Relaxed structures from a DFT study of the gas-phase ligand exchange WF6 + Al(CH3)2Cl → WClF5 + Al(CH3)2F

They can include metastable forms and fragments. Learned potentials proposed many of the starting structures.

The products' complex (1 Al, 2 C, 1 Cl, 6 F, 6 H and 1 W atoms, singlet), relaxed in ωB97X-D3(BJ):
17
pbc="F F F"
W -1.21 0.008 -1.881
F -2.94 -0.297 -1.326
F -0.935 -1.787 -1.602
F -2.211 0.25 -3.408
F 0.023 -0.14 -3.242
F -1.221 -0.006 0.224
F 0.713 0.096 -1.026
Al 0.518 -0.002 0.789
C 0.951 1.698 1.612
H 0.481 1.785 2.608
H 2.038 1.804 1.765
H 0.615 2.56 1.014
C 0.999 -1.773 1.407
H 0.69 -2.555 0.695
H 2.088 -1.871 1.559
H 0.521 -2 2.375
Cl -1.121 2.23 -1.564

The reactants' complex (1 Al, 2 C, 1 Cl, 6 F, 6 H and 1 W atoms, singlet), relaxed in ωB97X-D3(BJ):
17
pbc="F F F"
W 1.013 -2.237 0.239
F 2.803 -1.941 0.487
F 0.782 -0.358 0.211
F 0.767 -2.222 2.044
F -0.776 -2.441 -0.038
F 1.276 -2.165 -1.572
F 1.268 -4.038 0.24
Al -0.784 1.113 0.29
C -1.514 0.688 -1.462
H -2.369 1.347 -1.697
H -1.888 -0.347 -1.52
H -0.77 0.831 -2.264
C 0.318 2.656 0.706
H -0.308 3.548 0.885
H 1.011 2.906 -0.115
H 0.914 2.497 1.62
Cl -1.741 0.163 1.946

An intermediate (1 Al, 2 C, 1 Cl, 6 F, 6 H and 1 W atoms, singlet), relaxed in ωB97X-D3(BJ):
17
pbc="F F F"
W 0.21 0.321 2.304
F 1.152 -1.246 2.111
F 0.222 1.199 3.927
F -0.881 -0.717 3.366
F -0.846 1.71 1.746
F 1.888 1.073 2.356
F 0.834 0.569 0.332
Al -0.148 -0.171 -1.02
C -1.084 1.235 -1.965
H -1.564 1.945 -1.271
H -1.874 0.823 -2.616
H -0.403 1.811 -2.614
C 0.827 -1.682 -1.737
H 1.23 -2.321 -0.935
H 1.677 -1.355 -2.361
H 0.184 -2.312 -2.374
Cl -1.424 -0.883 0.751
